Relaxed point defects in Ca2WO5 (P21/c)

Each is one defect in a periodic cell, named by the atoms that it adds and removes. Nearby atoms may have rearranged, and its site needn't be the most stable one. Unless it was free, the lattice is the bulk crystal's, which may come from another functional.

One interstitial Sr atom (Ca32O80SrW16, charge +2), loosely relaxed in r2SCAN:
129
Lattice="-3.811 0 -10.4533 7.4351 -10.5699 0.0016 -7.4351 -10.5699 -0.0016" pbc="T T T"
O 0.486 -14.238 -9.765
O -7.034 -8.907 -9.773
O 0.383 -8.936 -9.751
O -7.127 -14.254 -9.722
O -4.25 -19.692 -9.34
Ca -1.506 -13.209 -9.29
O -4.204 -9.096 -9.324
O -4.132 -3.821 -9.291
Ca -1.794 -18.416 -9.161
O -4.11 -14.406 -9.186
Ca -1.826 -7.855 -9.159
Ca -1.927 -2.59 -9.173
O -3.579 -16.978 -8.961
O -3.438 -11.563 -8.953
O -3.555 -1.027 -8.96
O -3.581 -6.359 -8.945
O -0.328 -16.638 -8.766
O -0.26 -11.375 -8.762
O -0.322 -6.121 -8.753
O -7.953 -11.233 -8.745
Ca -5.696 -7.461 -8.554
Ca 1.813 -12.761 -8.533
Sr -6.069 -12.642 -8.512
Ca 1.707 -7.536 -8.545
Ca -3.583 -12.978 -7.325
Ca -3.88 -15.713 -7.173
Ca 3.641 -10.105 -7.223
Ca -3.794 -9.93 -7.203
Ca -3.829 -4.874 -7.208
O -1.769 -19.226 -6.98
O -1.752 -8.715 -6.999
O -1.633 -3.411 -7.027
O -1.677 -13.991 -6.94
O 1.47 -14.247 -6.77
O -5.975 -8.975 -6.805
O 1.477 -9.036 -6.778
O -5.749 -14.249 -6.7
Ca -0.23 -15.796 -6.613
Ca -0.292 -10.514 -6.618
Ca -7.778 -10.414 -6.557
Ca -0.198 -5.234 -6.614
O 2.003 -6.515 -6.47
O 2.229 -11.771 -6.398
O -5.335 -6.46 -6.434
O -5.143 -11.713 -6.284
O -2.403 -11.601 -6
O -2.467 -6.282 -6
O -2.423 -1.014 -6.023
O -2.487 -16.834 -5.9
O -7.442 -12.515 -5.27
O -3.78 -8.566 -5.262
W 1.87 -7.985 -5.253
W -5.575 -7.933 -5.265
O -3.725 -3.332 -5.276
W -1.892 -2.653 -5.281
W -1.848 -18.455 -5.206
O -0.076 -17.801 -5.239
W 1.879 -13.209 -5.247
O -0.018 -12.506 -5.194
O 3.663 -8.603 -5.242
W -1.84 -7.877 -5.242
O -0.072 -7.252 -5.234
O -3.697 -13.823 -5.124
W -5.648 -13.187 -5.101
W -1.784 -13.208 -5.078
O -1.403 -20.118 -4.491
O -1.432 -9.538 -4.481
O -1.321 -4.262 -4.535
O -1.31 -14.84 -4.431
O 1.467 -14.652 -4.08
O -6.044 -9.367 -4.128
O 1.379 -9.359 -4.093
O -5.992 -14.641 -4.012
Ca -3.591 -10.586 -3.962
Ca -3.57 -15.913 -3.855
Ca 3.897 -10.639 -3.93
Ca -3.591 -5.342 -3.914
O 2.111 -6.849 -3.761
O 2.144 -12.135 -3.712
O -5.345 -6.852 -3.733
O -5.29 -12.128 -3.617
O -2.099 -17.688 -3.46
O -2.121 -7.092 -3.502
O -2.052 -1.835 -3.54
O -2.047 -12.336 -3.439
Ca 0.019 -16.313 -3.266
Ca -7.471 -11.005 -3.288
Ca -0.012 -10.976 -3.291
Ca -0.041 -5.743 -3.288
Ca 1.781 -13.641 -1.994
Ca -5.669 -8.369 -2.008
Ca 1.804 -8.359 -1.996
Ca -5.62 -13.662 -1.903
O -3.552 -15.023 -1.762
O 3.878 -9.765 -1.797
O -3.624 -9.731 -1.819
O -3.577 -4.456 -1.794
O -0.357 -20.06 -1.588
O -0.324 -9.47 -1.567
O -0.392 -14.771 -1.5
O -0.384 -4.225 -1.543
Ca -2.09 -18.565 -1.352
Ca -2.112 -7.997 -1.395
Ca -2.098 -2.687 -1.389
Ca -2.117 -13.236 -1.323
O 0.397 -17.258 -1.154
O 0.304 -12.003 -1.175
O 0.375 -6.726 -1.183
O 0.351 -1.442 -1.176
O -4.252 -12.178 -0.762
O 3.133 -12.198 -0.794
O -4.273 -6.909 -0.83
O 3.159 -6.921 -0.822
O 5.508 -11.237 -0.075
W -0.132 -10.551 -0.052
W -3.894 -10.481 -0.068
W 3.597 -10.526 -0.055
O 1.815 -9.872 -0.054
O -5.659 -9.823 -0.078
O -1.883 -5.988 -0.066
W -3.663 -5.326 -0.08
O 1.84 -4.65 -0.053
O -1.879 -16.516 -0.028
W -3.682 -15.91 -0.046
W 0.052 -15.815 -0.006
O 1.863 -15.184 -0.047
O -1.938 -11.163 -0.025
W 7.284 -10.571 -0.047
W 0.041 -5.275 -0.034

One interstitial Sr atom (Ca32O80SrW16, atomic moments summing to 1.9 μB), loosely relaxed in r2SCAN:
129
Lattice="-3.811 0 -10.4533 7.4351 -10.5699 0.0016 -7.4351 -10.5699 -0.0016" pbc="T T T"
O -9.422 -9.91 -10.453
O -5.676 -16.491 -10.449
O -5.632 -11.165 -10.444
O 0.415 -14.22 -9.739
O -7.012 -8.895 -9.71
O 0.427 -8.913 -9.725
O -6.972 -14.183 -9.646
O -4.162 -19.563 -9.356
O -4.266 -3.838 -9.354
Sr -2.184 -2.443 -9.432
O -3.976 -14.395 -9.272
O -4.179 -9.081 -9.314
Ca -1.77 -18.434 -9.154
Ca -1.711 -13.171 -9.156
Ca -1.766 -7.872 -9.128
O -3.502 -6.329 -8.951
O -3.527 -16.921 -8.931
O -3.323 -11.54 -8.94
O -3.838 -0.944 -8.896
O -0.291 -16.647 -8.744
Ca -5.177 -12.694 -8.709
O -7.771 -11.339 -8.667
O -0.263 -11.347 -8.744
O -0.295 -6.071 -8.718
Ca 1.697 -12.74 -8.495
Ca -5.645 -7.461 -8.533
Ca 1.771 -7.46 -8.514
Ca -7.487 -13.21 -7.583
Ca -3.803 -15.433 -7.174
Ca -3.829 -10.104 -7.177
Ca 3.6 -10.093 -7.178
Ca -3.845 -4.835 -7.197
O -1.874 -3.598 -7.064
O -1.761 -19.237 -6.994
O -1.694 -13.997 -6.986
O -1.758 -8.726 -6.979
O -5.907 -14.437 -6.77
O 1.448 -14.262 -6.767
O -5.898 -8.97 -6.792
O 1.473 -9.007 -6.772
Ca -0.262 -15.802 -6.59
O -5.331 -11.873 -6.559
Ca -0.304 -10.497 -6.595
Ca -7.708 -10.34 -6.556
Ca -0.363 -5.403 -6.517
O -5.311 -6.459 -6.412
O 2.17 -6.524 -6.405
O 2.203 -11.761 -6.336
O -2.38 -1.071 -6.091
O -2.473 -16.847 -5.96
O -2.506 -11.581 -5.968
O -2.494 -6.335 -5.988
W -1.891 -13.2 -5.251
O -7.481 -12.606 -5.308
O -0.07 -12.511 -5.264
W -2.025 -18.501 -5.218
O -0.1 -17.806 -5.239
O -3.746 -13.887 -5.233
W -5.598 -13.23 -5.225
W 1.805 -13.22 -5.225
O -3.805 -8.635 -5.193
O 3.641 -8.612 -5.215
W -2.034 -7.976 -5.203
W -5.739 -7.884 -5.239
W 1.706 -7.92 -5.233
O -0.098 -7.288 -5.207
O -3.808 -3.325 -5.187
W -1.959 -2.643 -5.169
O -1.394 -20.122 -4.527
O -1.398 -14.829 -4.468
O -1.379 -9.57 -4.491
O -1.373 -4.294 -4.507
O -5.971 -14.654 -4.057
O 1.397 -14.667 -4.057
O -6.091 -9.356 -4.126
O 1.469 -9.388 -4.069
Ca -3.572 -15.888 -3.883
Ca 3.797 -10.642 -3.882
Ca -3.588 -5.341 -3.899
Ca -3.529 -10.644 -3.843
O 2.066 -12.153 -3.669
O -5.309 -12.099 -3.732
O -5.302 -6.869 -3.717
O 2.117 -6.847 -3.724
O -2.105 -17.674 -3.478
O -2.053 -12.382 -3.49
O -2.105 -7.113 -3.49
O -2.081 -1.778 -3.435
Ca -0.049 -16.288 -3.286
Ca -7.483 -11.029 -3.305
Ca -0.01 -11.019 -3.293
Ca -0.026 -5.72 -3.285
Ca 1.787 -13.651 -1.956
Ca -5.565 -13.621 -2.014
Ca -5.586 -8.401 -1.995
Ca 1.845 -8.354 -1.984
O -3.575 -9.661 -1.826
O 3.858 -9.703 -1.8
O -3.517 -4.464 -1.783
O -3.527 -14.985 -1.732
O -0.379 -20.044 -1.632
O -0.268 -9.453 -1.599
O -0.296 -4.194 -1.565
O -0.378 -14.792 -1.516
Ca -2.062 -13.191 -1.383
Ca -2.069 -8.004 -1.365
Ca -2.098 -18.537 -1.343
Ca -2.073 -2.695 -1.329
O 0.403 -17.3 -1.175
O 0.316 -12.014 -1.157
O 0.353 -6.732 -1.204
O 0.437 -1.418 -1.08
O -4.179 -12.154 -0.843
O 3.133 -12.167 -0.777
O -4.262 -6.907 -0.801
O 3.21 -6.863 -0.781
O 5.523 -11.181 -0.157
O 1.877 -15.208 -0.082
W 0.026 -10.491 -0.052
W 3.72 -10.546 -0.052
O 1.876 -9.816 -0.06
O -1.869 -5.969 -0.053
W -3.709 -5.296 -0.05
W -0.036 -21.011 -0.048
W 0.034 -15.874 -0.026
W -3.707 -15.826 -0.006
W -3.712 -10.521 -0.028
W -0.009 -5.299 -0.047
O 1.854 -4.648 -0.049

One interstitial Sr atom (Ca32O80SrW16, charge -1, atomic moments summing to 2.8 μB), loosely relaxed in r2SCAN:
129
Lattice="-3.811 0 -10.4533 7.4351 -10.5699 0.0016 -7.4351 -10.5699 -0.0016" pbc="T T T"
O -5.648 -16.497 -10.45
O -9.43 -9.909 -10.447
O -6.956 -14.164 -9.668
O 0.415 -14.211 -9.741
O -7.022 -8.9 -9.709
O 0.439 -8.919 -9.716
O -4.185 -19.562 -9.363
O -4.284 -3.822 -9.36
Sr -2.181 -2.442 -9.432
O -3.98 -14.406 -9.267
O -4.2 -9.091 -9.316
Ca -1.712 -13.177 -9.162
Ca -1.76 -18.42 -9.149
Ca -1.75 -7.817 -9.113
O -3.322 -11.538 -8.951
O -3.487 -16.925 -8.904
O -3.543 -6.339 -8.949
O -3.825 -0.935 -8.895
O -0.28 -16.647 -8.733
Ca -5.183 -12.705 -8.722
O -7.739 -11.365 -8.657
O -0.269 -11.35 -8.737
O -0.25 -6.113 -8.643
Ca 1.698 -12.741 -8.501
Ca -5.648 -7.452 -8.542
Ca 1.762 -7.437 -8.501
Ca -7.495 -13.247 -7.602
Ca -3.782 -15.436 -7.172
Ca -3.82 -10.105 -7.187
Ca 3.599 -10.084 -7.173
Ca -3.848 -4.841 -7.215
O -1.884 -3.603 -7.075
O -1.774 -19.252 -6.995
O -1.698 -14 -6.984
O -1.761 -8.734 -6.978
O -5.895 -14.427 -6.777
O 1.445 -14.26 -6.775
O -5.899 -8.974 -6.794
O 1.468 -9 -6.762
Ca -0.256 -15.803 -6.584
O -5.32 -11.872 -6.567
Ca -0.3 -10.498 -6.596
Ca -7.706 -10.352 -6.569
Ca -0.355 -5.415 -6.525
O -5.308 -6.46 -6.406
O 2.198 -6.523 -6.381
O 2.197 -11.759 -6.343
O -2.391 -1.064 -6.085
O -2.45 -16.851 -5.961
O -2.505 -11.583 -5.972
O -2.503 -6.342 -5.984
O -7.471 -12.593 -5.325
O -0.069 -12.509 -5.264
W -2 -18.499 -5.213
O -0.093 -17.821 -5.239
O -3.746 -13.888 -5.227
W -5.589 -13.228 -5.232
W -1.882 -13.197 -5.246
W 1.816 -13.224 -5.229
O -3.801 -8.635 -5.192
O 3.647 -8.608 -5.202
W -2.012 -7.973 -5.206
W -5.716 -7.896 -5.239
W 1.73 -7.922 -5.222
O -0.096 -7.296 -5.207
O -3.81 -3.33 -5.196
W -1.956 -2.647 -5.185
O -1.388 -20.13 -4.523
O -1.389 -14.828 -4.471
O -1.375 -9.576 -4.488
O -1.381 -4.293 -4.517
O 1.392 -14.67 -4.069
O -6.006 -14.646 -4.085
O -6.083 -9.365 -4.121
O 1.475 -9.387 -4.054
Ca -3.575 -15.887 -3.861
Ca 3.813 -10.643 -3.871
Ca -3.585 -5.341 -3.899
Ca -3.524 -10.636 -3.841
O 2.076 -12.158 -3.675
O -5.305 -12.104 -3.745
O -5.307 -6.868 -3.715
O 2.1 -6.84 -3.709
O -2.1 -17.683 -3.471
O -2.055 -12.381 -3.491
O -2.109 -7.116 -3.489
O -2.071 -1.775 -3.439
Ca -0.041 -16.283 -3.273
Ca -7.482 -11.035 -3.301
Ca 0 -11.018 -3.291
Ca -0.037 -5.72 -3.285
Ca -5.578 -13.648 -2.022
Ca -5.587 -8.394 -1.991
Ca 1.844 -8.337 -1.965
Ca 1.785 -13.663 -1.949
O -3.589 -14.94 -1.812
O 3.864 -9.703 -1.791
O -3.576 -9.649 -1.833
O -3.532 -4.458 -1.793
O -0.377 -20.039 -1.631
O -0.273 -9.45 -1.595
O -0.327 -4.186 -1.594
O -0.332 -14.78 -1.521
Ca -2.093 -13.255 -1.395
Ca -2.079 -7.988 -1.355
Ca -2.101 -18.527 -1.327
Ca -2.081 -2.699 -1.334
O 0.411 -17.312 -1.169
O 0.347 -11.997 -1.167
O 0.344 -6.724 -1.209
O 0.431 -1.412 -1.09
O -4.198 -12.141 -0.852
O 3.128 -12.163 -0.771
O -4.264 -6.909 -0.796
O 3.218 -6.865 -0.774
O 1.88 -15.207 -0.066
O 5.521 -11.184 -0.146
W 0.019 -10.494 -0.056
O -1.886 -5.961 -0.061
W -0.012 -5.279 -0.055
W -0.043 -21.006 -0.049
W -0.017 -15.902 -0.013
W -3.73 -15.815 -0.004
O -1.814 -11.182 -0.009
W -3.712 -10.527 -0.033
W 3.709 -10.538 -0.044
O 1.873 -9.801 -0.048
W -3.733 -5.285 -0.047
O 1.814 -4.64 -0.042

One interstitial Sr atom (Ca32O80SrW16, charge +1, atomic moments summing to 0.9 μB), loosely relaxed in r2SCAN:
129
Lattice="-3.811 0 -10.4533 7.4351 -10.5699 0.0016 -7.4351 -10.5699 -0.0016" pbc="T T T"
O -5.676 -16.488 -10.442
O -5.66 -11.21 -10.389
O 0.42 -14.222 -9.745
O -6.997 -8.911 -9.708
O 0.425 -8.925 -9.719
O -6.985 -14.168 -9.644
O -4.158 -19.575 -9.352
O -4.266 -3.851 -9.351
Sr -2.195 -2.497 -9.44
O -3.928 -14.418 -9.27
O -4.205 -9.093 -9.32
Ca -1.698 -13.182 -9.157
Ca -1.761 -18.433 -9.139
Ca -1.744 -7.864 -9.115
O -3.327 -11.535 -8.953
O -3.487 -6.337 -8.955
O -3.523 -16.94 -8.933
O -3.807 -0.934 -8.923
O -0.264 -11.352 -8.752
O -0.289 -16.649 -8.745
Ca -5.134 -12.759 -8.699
O -7.879 -11.269 -8.727
O -0.29 -6.066 -8.718
Ca 1.705 -12.75 -8.494
Ca 1.774 -7.466 -8.507
Ca -5.649 -7.449 -8.518
Ca -7.485 -13.144 -7.581
Ca -3.799 -15.45 -7.17
Ca -3.859 -10.106 -7.171
Ca 3.593 -10.093 -7.167
Ca -3.829 -4.838 -7.194
O -1.851 -3.581 -7.067
O -1.763 -19.234 -6.985
O -1.691 -13.991 -6.985
O -1.768 -8.729 -6.983
O -5.905 -14.414 -6.81
O 1.443 -14.265 -6.769
O -5.914 -8.961 -6.785
O 1.472 -9.008 -6.762
Ca -0.265 -15.802 -6.587
O -5.392 -11.854 -6.591
Ca -0.312 -10.494 -6.603
Ca -7.719 -10.325 -6.52
Ca -0.345 -5.382 -6.517
O 2.198 -11.766 -6.353
O -5.299 -6.456 -6.403
O 2.163 -6.521 -6.405
O -2.385 -1.063 -6.091
O -2.47 -16.846 -5.951
O -2.534 -11.582 -5.963
O -2.486 -6.331 -5.992
W -1.883 -13.194 -5.257
O -7.486 -12.597 -5.302
O -0.076 -12.504 -5.272
W -2.041 -18.502 -5.208
O -0.101 -17.801 -5.231
O -3.755 -13.886 -5.249
W -5.593 -13.229 -5.241
W 1.812 -13.222 -5.232
O -3.81 -8.636 -5.192
O 3.637 -8.613 -5.207
W -2.045 -7.975 -5.211
W -5.75 -7.873 -5.232
W 1.69 -7.912 -5.229
O -0.103 -7.282 -5.208
O -3.808 -3.318 -5.195
W -1.954 -2.635 -5.165
O -1.388 -20.118 -4.516
O -1.413 -14.82 -4.46
O -1.381 -9.569 -4.497
O -1.384 -4.289 -4.504
O 1.391 -14.662 -4.061
O -6.005 -14.642 -4.091
O -6.081 -9.351 -4.109
O 1.461 -9.372 -4.052
Ca -3.561 -15.884 -3.886
Ca -3.518 -10.647 -3.861
Ca 3.794 -10.645 -3.877
Ca -3.588 -5.336 -3.905
O -5.293 -12.099 -3.746
O 2.055 -12.148 -3.675
O -5.301 -6.86 -3.713
O 2.117 -6.832 -3.727
O -2.104 -17.673 -3.471
O -2.058 -12.375 -3.49
O -2.115 -7.12 -3.491
O -2.081 -1.774 -3.43
Ca -0.051 -16.281 -3.288
Ca -7.478 -11.035 -3.309
Ca -0.017 -11.02 -3.306
Ca -0.037 -5.719 -3.293
Ca -5.566 -13.632 -2.033
Ca 1.769 -13.644 -1.959
Ca -5.576 -8.379 -2.004
Ca 1.858 -8.332 -1.992
O 3.861 -9.705 -1.79
O -3.508 -4.477 -1.785
O -3.527 -14.983 -1.732
O -3.54 -9.715 -1.745
O -0.393 -20.061 -1.6
O -0.324 -9.479 -1.579
O -0.278 -4.198 -1.561
O -0.373 -14.797 -1.51
Ca -2.056 -13.21 -1.396
Ca -2.053 -7.956 -1.356
Ca -2.105 -18.523 -1.339
Ca -2.071 -2.721 -1.342
O 0.409 -17.312 -1.179
O 0.278 -12.003 -1.151
O 0.327 -6.752 -1.213
O 0.463 -1.412 -1.084
O 3.123 -12.163 -0.777
O -4.195 -12.15 -0.829
O -4.235 -6.926 -0.802
O 3.223 -6.865 -0.781
O 5.546 -11.204 -0.156
O 1.877 -15.224 -0.096
W 3.785 -10.569 -0.057
W 0.109 -10.462 -0.051
O 1.878 -9.806 -0.07
O 1.85 -4.669 -0.059
W 0.022 -21.007 -0.048
W 0.006 -15.901 -0.027
W 3.693 -15.858 -0.049
W -3.734 -15.817 -0.002
W -3.64 -10.55 -0.017
O -5.585 -9.87 -0.035
O -1.873 -5.968 -0.037
W -0.041 -5.32 -0.047

One interstitial Sr atom (Ca32O80SrW16, charge +2), relaxed in HSE06:
129
Lattice="-3.811 0 -10.4533 7.4351 -10.5699 0.0016 -7.4351 -10.5699 -0.0016" pbc="T T T"
O 0.485 -14.251 -9.763
O -7.028 -8.921 -9.773
O 0.392 -8.948 -9.753
O -7.16 -14.27 -9.703
O -4.229 -19.717 -9.324
Ca -1.48 -13.207 -9.284
O -4.203 -9.127 -9.306
O -4.139 -3.847 -9.277
O -4.117 -14.426 -9.176
Ca -1.926 -2.593 -9.153
Ca -1.79 -18.415 -9.143
Ca -1.812 -7.848 -9.136
O -3.575 -16.982 -8.98
O -3.426 -11.58 -8.965
O -3.583 -6.369 -8.968
O -3.559 -1.043 -8.974
O -0.327 -16.638 -8.775
O -0.251 -11.371 -8.774
O -7.946 -11.238 -8.752
O -0.319 -6.127 -8.76
Ca -5.689 -7.486 -8.559
Ca 1.818 -12.791 -8.534
Sr -6.075 -12.664 -8.519
Ca 1.72 -7.566 -8.546
Ca -3.589 -12.987 -7.332
Ca -3.896 -15.742 -7.176
Ca 3.639 -10.135 -7.221
Ca -3.796 -9.948 -7.195
Ca -3.843 -4.903 -7.208
O -1.772 -19.224 -6.97
O -1.756 -8.716 -6.986
O -1.645 -3.413 -7.014
O -1.68 -13.983 -6.94
O 1.473 -9.051 -6.756
O -5.978 -8.982 -6.79
O -5.757 -14.259 -6.687
O 1.464 -14.262 -6.75
Ca -0.246 -15.792 -6.635
Ca -0.299 -10.514 -6.637
Ca -7.781 -10.41 -6.572
Ca -0.21 -5.231 -6.636
O 2.004 -6.549 -6.481
O 2.225 -11.802 -6.415
O -5.342 -6.485 -6.447
O -5.154 -11.734 -6.314
O -2.406 -11.61 -6.004
O -2.473 -6.295 -5.999
O -2.418 -1.026 -6.023
O -2.495 -16.845 -5.903
O -7.445 -12.518 -5.271
O -3.781 -8.569 -5.256
W 1.892 -7.993 -5.251
W -5.555 -7.939 -5.265
O -3.729 -3.332 -5.265
W -1.901 -2.655 -5.277
W -1.827 -18.447 -5.209
O -0.077 -17.797 -5.248
W 1.875 -13.211 -5.247
O -0.023 -12.508 -5.201
O 3.665 -8.607 -5.236
W -1.82 -7.871 -5.243
O -0.072 -7.25 -5.243
O -3.696 -13.821 -5.14
W -5.658 -13.182 -5.111
W -1.789 -13.2 -5.082
O -1.414 -20.107 -4.489
O -1.444 -9.527 -4.474
O -1.322 -4.253 -4.537
O -1.322 -14.828 -4.435
O 1.461 -14.624 -4.063
O -6.055 -9.34 -4.119
O 1.376 -9.332 -4.074
O -5.988 -14.611 -4.001
Ca -3.573 -10.585 -3.944
Ca 3.908 -10.637 -3.909
Ca -3.584 -5.35 -3.897
Ca -3.559 -15.912 -3.848
O -5.35 -6.84 -3.75
O 2.106 -6.834 -3.781
O 2.143 -12.121 -3.733
O -5.28 -12.112 -3.646
O -2.097 -17.687 -3.471
O -2.119 -7.092 -3.509
O -2.054 -1.84 -3.546
O -2.049 -12.341 -3.448
Ca 0.02 -16.284 -3.267
Ca -7.465 -10.979 -3.288
Ca -0.009 -10.95 -3.291
Ca -0.036 -5.713 -3.291
Ca 1.781 -13.611 -1.992
Ca -5.678 -8.342 -2.003
Ca 1.787 -8.328 -1.99
Ca -5.608 -13.63 -1.904
O 3.873 -9.767 -1.789
O -3.623 -9.732 -1.809
O -3.583 -4.461 -1.784
O -3.543 -15.027 -1.749
O -0.359 -20.051 -1.567
O -0.389 -14.757 -1.48
O -0.326 -9.467 -1.54
O -0.387 -4.209 -1.525
Ca -2.101 -18.569 -1.373
Ca -2.116 -8 -1.411
Ca -2.113 -2.694 -1.401
Ca -2.115 -13.235 -1.34
O 0.391 -17.23 -1.168
O 0.306 -11.979 -1.189
O 0.36 -6.7 -1.203
O 0.371 -1.412 -1.186
O -4.225 -12.168 -0.764
O 3.143 -12.188 -0.795
O -4.276 -6.898 -0.826
O 3.152 -6.91 -0.815
O 5.506 -11.242 -0.081
W -3.917 -10.472 -0.067
W 3.571 -10.516 -0.056
O -5.658 -9.82 -0.071
O -1.882 -5.991 -0.075
W -3.636 -5.336 -0.079
O 1.842 -4.646 -0.057
O -1.875 -16.516 -0.032
W -3.652 -15.92 -0.045
W 0.083 -15.802 -0.003
O 1.868 -15.175 -0.037
O -1.935 -11.172 -0.017
W -0.154 -10.565 -0.041
W 7.257 -10.583 -0.045
O 1.816 -9.866 -0.04
W 0.072 -5.262 -0.038

One interstitial Sr atom (Ca32O80SrW16, charge +1, atomic moments summing to 1 μB), loosely relaxed in HSE06:
129
Lattice="-3.811 0 -10.4533 7.4351 -10.5699 0.0016 -7.4351 -10.5699 -0.0016" pbc="T T T"
O -5.737 -11.171 -10.452
W -3.733 -15.802 -10.444
O 0.476 -14.249 -9.759
O 0.407 -8.95 -9.766
O -7.013 -8.917 -9.775
O -7.233 -14.296 -9.662
O -4.208 -19.712 -9.322
Ca -1.488 -13.205 -9.274
O -4.206 -9.127 -9.306
O -4.143 -3.844 -9.284
O -4.144 -14.42 -9.182
Ca -1.951 -2.599 -9.166
Ca -1.787 -18.418 -9.128
Ca -1.819 -7.856 -9.12
O -3.56 -16.968 -8.964
O -3.382 -11.576 -8.981
O -3.584 -6.364 -8.975
O -3.572 -1.044 -8.971
O -0.323 -16.637 -8.766
O -0.248 -11.365 -8.778
O -7.962 -11.231 -8.766
O -0.312 -6.162 -8.751
Ca -5.682 -7.458 -8.556
Ca 1.812 -12.788 -8.526
Sr -6.101 -12.691 -8.515
Ca 1.728 -7.569 -8.541
Ca -3.617 -12.931 -7.306
Ca -3.901 -15.715 -7.16
Ca 3.65 -10.143 -7.217
Ca -3.849 -9.945 -7.178
Ca -3.82 -4.879 -7.208
O -1.745 -19.235 -6.964
O -1.683 -13.967 -6.966
O -1.769 -8.73 -6.979
O -1.694 -3.421 -7.025
O 1.461 -14.257 -6.753
O 1.464 -9.064 -6.767
O -5.983 -8.914 -6.794
O -5.796 -14.283 -6.684
Ca -0.249 -15.776 -6.625
Ca -0.312 -10.525 -6.625
Ca -7.694 -10.421 -6.565
Ca -0.227 -5.231 -6.647
O 2.023 -6.565 -6.473
O 2.219 -11.8 -6.412
O -5.27 -11.668 -6.449
O -5.324 -6.447 -6.425
O -2.427 -11.601 -5.984
O -2.462 -6.3 -6.014
O -2.434 -1.016 -6.014
O -2.5 -16.859 -5.918
O -7.472 -12.492 -5.269
O 3.667 -8.626 -5.252
W 1.893 -8.016 -5.256
W -5.553 -7.908 -5.253
O -3.725 -3.327 -5.26
W -1.811 -2.613 -5.285
W -1.825 -18.449 -5.211
O -0.076 -17.775 -5.236
O -3.656 -13.869 -5.157
W 1.93 -13.23 -5.248
O -0.024 -12.506 -5.218
O -3.787 -8.564 -5.245
W -1.819 -7.87 -5.239
O -0.067 -7.257 -5.247
W -5.595 -13.214 -5.123
W -1.77 -13.215 -5.092
O -1.321 -4.253 -4.555
O -1.409 -20.103 -4.48
O -1.282 -14.842 -4.469
O -1.443 -9.524 -4.464
O 1.459 -14.624 -4.059
O 1.373 -9.365 -4.089
O -6.068 -9.314 -4.12
O -5.835 -14.698 -3.895
Ca 3.904 -10.654 -3.922
Ca -3.562 -10.595 -3.941
Ca -3.566 -5.325 -3.912
Ca -3.634 -15.9 -3.841
O 2.111 -6.893 -3.769
O -5.303 -12.084 -3.679
O 2.121 -12.123 -3.729
O -5.344 -6.818 -3.732
O -2.114 -17.687 -3.476
O -2.129 -7.088 -3.517
O -2.084 -1.853 -3.534
O -2.045 -12.368 -3.447
Ca 0.014 -16.282 -3.264
Ca -7.454 -10.99 -3.299
Ca -0.011 -10.973 -3.301
Ca 0.02 -5.66 -3.315
Ca 1.774 -13.614 -1.995
Ca -5.677 -8.338 -1.999
Ca 1.767 -8.343 -1.992
Ca -5.581 -13.623 -1.929
O 3.869 -9.774 -1.795
O -3.617 -9.719 -1.81
O -3.595 -4.467 -1.779
O -3.486 -15.043 -1.721
O -0.366 -20.053 -1.568
O -0.384 -14.762 -1.478
O -0.317 -9.475 -1.542
O -0.412 -4.2 -1.52
Ca -2.11 -18.572 -1.387
Ca -2.097 -7.991 -1.421
Ca -2.134 -2.693 -1.4
Ca -2.082 -13.227 -1.335
O 0.38 -17.233 -1.158
O 0.29 -11.988 -1.193
O 0.332 -6.699 -1.222
O 0.394 -1.406 -1.175
O -4.184 -12.161 -0.779
O 3.137 -12.189 -0.793
O -4.288 -6.899 -0.81
O 3.127 -6.917 -0.803
O 5.509 -11.244 -0.089
W -3.91 -10.465 -0.065
W 3.573 -10.515 -0.059
O -5.655 -9.815 -0.08
O -1.891 -5.992 -0.07
W -3.642 -5.337 -0.073
W 0.068 -5.26 -0.053
O 1.834 -4.656 -0.088
O -1.875 -16.53 -0.011
W -3.651 -15.933 -0.039
O 1.862 -15.171 -0.023
W -0.147 -10.568 -0.034
W 7.261 -10.581 -0.047
O 1.821 -9.857 -0.043
